Relaxed structures from a DFT study of atomic H adsorbed on Si-terminated CoSi2(111) precovered with 13.5 Si per nm²

They can include metastable forms and reference structures, such as a clean host or a free molecule. Learned potentials proposed many of the starting structures, and made any amorphous part.

A slab (Co36HSi87), relaxed in rev-vdW-DF2 with the first 54 atoms held:
124
Lattice="11.3475 0 0 -5.6737 9.8272 0 0 0 27.5" pbc="T T F"
Si 0 2.184 6
Si 3.783 2.184 6
Si 7.565 2.184 6
Si -1.891 5.46 6
Si 1.891 5.46 6
Si 5.674 5.46 6
Si -3.782 8.735 6
Si 0 8.735 6
Si 3.783 8.735 6
Co 1.891 1.092 6.772
Co 5.674 1.092 6.772
Co 9.456 1.092 6.772
Co 0 4.368 6.772
Co 3.783 4.368 6.772
Co 7.565 4.368 6.772
Co -1.891 7.643 6.772
Co 1.891 7.643 6.772
Co 5.674 7.643 6.772
Si 0 0 7.544
Si 3.783 0 7.544
Si 7.565 0 7.544
Si -1.891 3.276 7.544
Si 1.891 3.276 7.544
Si 5.674 3.276 7.544
Si -3.783 6.552 7.544
Si 0 6.552 7.544
Si 3.783 6.552 7.544
Si 1.891 1.092 9.088
Si 5.674 1.092 9.088
Si 9.456 1.092 9.088
Si 0 4.368 9.088
Si 3.783 4.368 9.088
Si 7.565 4.368 9.088
Si -1.891 7.643 9.088
Si 1.891 7.643 9.088
Si 5.674 7.643 9.088
Co 0 0 9.861
Co 3.783 0 9.861
Co 7.565 0 9.861
Co -1.891 3.276 9.861
Co 1.891 3.276 9.861
Co 5.674 3.276 9.861
Co -3.783 6.552 9.861
Co 0 6.552 9.861
Co 3.783 6.552 9.861
Si 0 2.184 10.633
Si 3.783 2.184 10.633
Si 7.565 2.184 10.633
Si -1.891 5.46 10.633
Si 1.891 5.46 10.633
Si 5.674 5.46 10.633
Si -3.782 8.735 10.633
Si 0 8.735 10.633
Si 3.783 8.735 10.633
Si 3.796 0.001 12.186
Si -1.873 3.27 12.185
Si 1.908 3.269 12.178
Si 5.687 3.267 12.181
Si 0.026 6.539 12.187
Si 3.794 6.542 12.18
Si 7.568 6.54 12.187
Si -5.659 9.817 12.178
Si 1.905 9.812 12.18
Co 0.015 2.179 12.929
Co 7.579 2.175 12.928
Co -1.879 5.453 12.949
Co 3.794 8.726 12.939
Co 3.795 2.201 12.958
Co 1.922 5.441 12.962
Co 5.664 5.441 12.959
Co -3.774 8.729 12.954
Co 0.014 8.728 12.959
Si 1.912 1.093 13.705
Si 5.671 1.094 13.708
Si 9.466 1.082 13.715
Si 0.022 4.367 13.717
Si 7.557 4.366 13.71
Si -1.885 7.645 13.72
Si 1.904 7.628 13.723
Si 5.678 7.626 13.714
Si 3.79 4.363 13.809
Si 0.036 2.171 15.212
Si 7.546 2.169 15.207
Si -1.883 5.478 15.232
Si 3.789 8.725 15.235
Si 3.789 2.209 15.267
Si 1.928 5.441 15.268
Si 5.648 5.439 15.27
Si -3.774 8.726 15.255
Si 0.01 8.726 15.256
Co 1.892 1.1 16.026
Co 5.684 1.102 16.031
Co 0.017 4.347 16.048
Co 7.557 4.345 16.038
Co 1.917 7.636 16.045
Co 5.661 7.636 16.033
Co 9.461 1.099 16.065
Co -1.884 7.632 16.076
Co 3.784 4.36 16.243
Si -1.888 3.287 16.541
Si 0.011 6.542 16.793
Si 7.562 6.544 16.782
Si -5.659 9.818 16.761
Si -1.89 9.825 16.775
Si 1.887 9.819 16.767
Si 1.878 3.25 17.046
Si 5.693 3.258 17.033
Si 3.793 6.567 17.056
Si 1.881 1.076 18.313
Si 5.694 1.071 18.313
Si 0.003 4.346 18.329
Si 7.576 4.346 18.32
Si 5.679 7.647 18.321
Si 1.897 7.65 18.327
Si 9.464 1.054 18.373
Si -1.878 7.631 18.4
Si 3.791 4.361 18.525
Si 9.463 3.233 19.298
Si 3.788 0.078 19.401
Si 0.081 6.502 19.411
Si 7.497 6.5 19.405
Si 1.904 9.816 19.401
Si 5.676 9.813 19.396
H -1.891 3.319 20.798

A slab (Co36HSi87), relaxed in rev-vdW-DF2 with the first 54 atoms held:
124
Lattice="11.3475 0 0 -5.6737 9.8272 0 0 0 27.5" pbc="T T F"
Si 0 2.184 6
Si 3.783 2.184 6
Si 7.565 2.184 6
Si -1.891 5.46 6
Si 1.891 5.46 6
Si 5.674 5.46 6
Si -3.782 8.735 6
Si 0 8.735 6
Si 3.783 8.735 6
Co 1.891 1.092 6.772
Co 5.674 1.092 6.772
Co 9.456 1.092 6.772
Co 0 4.368 6.772
Co 3.783 4.368 6.772
Co 7.565 4.368 6.772
Co -1.891 7.643 6.772
Co 1.891 7.643 6.772
Co 5.674 7.643 6.772
Si 0 0 7.544
Si 3.783 0 7.544
Si 7.565 0 7.544
Si -1.891 3.276 7.544
Si 1.891 3.276 7.544
Si 5.674 3.276 7.544
Si -3.783 6.552 7.544
Si 0 6.552 7.544
Si 3.783 6.552 7.544
Si 1.891 1.092 9.088
Si 5.674 1.092 9.088
Si 9.456 1.092 9.088
Si 0 4.368 9.088
Si 3.783 4.368 9.088
Si 7.565 4.368 9.088
Si -1.891 7.643 9.088
Si 1.891 7.643 9.088
Si 5.674 7.643 9.088
Co 0 0 9.861
Co 3.783 0 9.861
Co 7.565 0 9.861
Co -1.891 3.276 9.861
Co 1.891 3.276 9.861
Co 5.674 3.276 9.861
Co -3.783 6.552 9.861
Co 0 6.552 9.861
Co 3.783 6.552 9.861
Si 0 2.184 10.633
Si 3.783 2.184 10.633
Si 7.565 2.184 10.633
Si -1.891 5.46 10.633
Si 1.891 5.46 10.633
Si 5.674 5.46 10.633
Si -3.782 8.735 10.633
Si 0 8.735 10.633
Si 3.783 8.735 10.633
Si -1.874 3.27 12.181
Si 1.906 3.269 12.175
Si 5.688 3.267 12.177
Si -3.769 6.542 12.19
Si 0.019 6.54 12.188
Si 3.795 6.542 12.175
Si -5.659 9.819 12.178
Si -1.876 9.82 12.19
Si 1.905 9.814 12.181
Co 0.016 2.182 12.932
Co 7.575 2.178 12.933
Co 3.792 8.722 12.932
Co 3.794 2.192 12.951
Co -1.878 5.449 12.967
Co 1.916 5.445 12.952
Co 5.672 5.445 12.951
Co -3.778 8.733 12.963
Co 0.016 8.73 12.967
Si 1.907 1.1 13.717
Si 5.673 1.099 13.72
Si 9.466 1.086 13.703
Si 0.022 4.365 13.726
Si 7.558 4.365 13.72
Si -1.887 7.641 13.729
Si 1.904 7.626 13.726
Si 5.675 7.625 13.717
Si 3.79 4.363 13.755
Si 0.012 2.181 15.222
Si 7.572 2.179 15.218
Si 1.913 5.447 15.247
Si 3.791 8.726 15.222
Si 3.792 2.198 15.251
Si -1.881 5.447 15.264
Si 5.666 5.444 15.251
Si -3.776 8.732 15.263
Si 0.016 8.732 15.264
Co 1.892 1.117 16.044
Co 5.687 1.119 16.049
Co 9.461 1.089 16.031
Co 7.548 4.343 16.049
Co 5.652 7.63 16.044
Co 0.032 4.345 16.056
Co 3.783 4.367 16.119
Co -1.883 7.638 16.076
Co 1.928 7.627 16.056
Si 3.784 0.002 16.778
Si -1.885 3.279 16.761
Si 0.01 6.546 16.79
Si 7.565 6.549 16.778
Si -5.663 9.821 16.754
Si 1.892 9.82 16.761
Si 1.86 3.244 17.106
Si 5.716 3.252 17.088
Si 3.795 6.594 17.107
Si 1.883 1.056 18.326
Si 5.702 1.053 18.326
Si 9.467 1.085 18.331
Si -0.03 4.362 18.333
Si 3.796 4.362 18.281
Si 7.613 4.362 18.326
Si 1.88 7.672 18.334
Si 5.701 7.669 18.326
Si -1.878 7.635 18.403
Si 7.605 0.014 19.41
Si 11.328 0.011 19.403
Si 3.792 0.069 19.413
Si 9.464 3.234 19.41
Si 0.067 6.512 19.421
Si 7.51 6.508 19.413
H 3.804 4.352 19.772
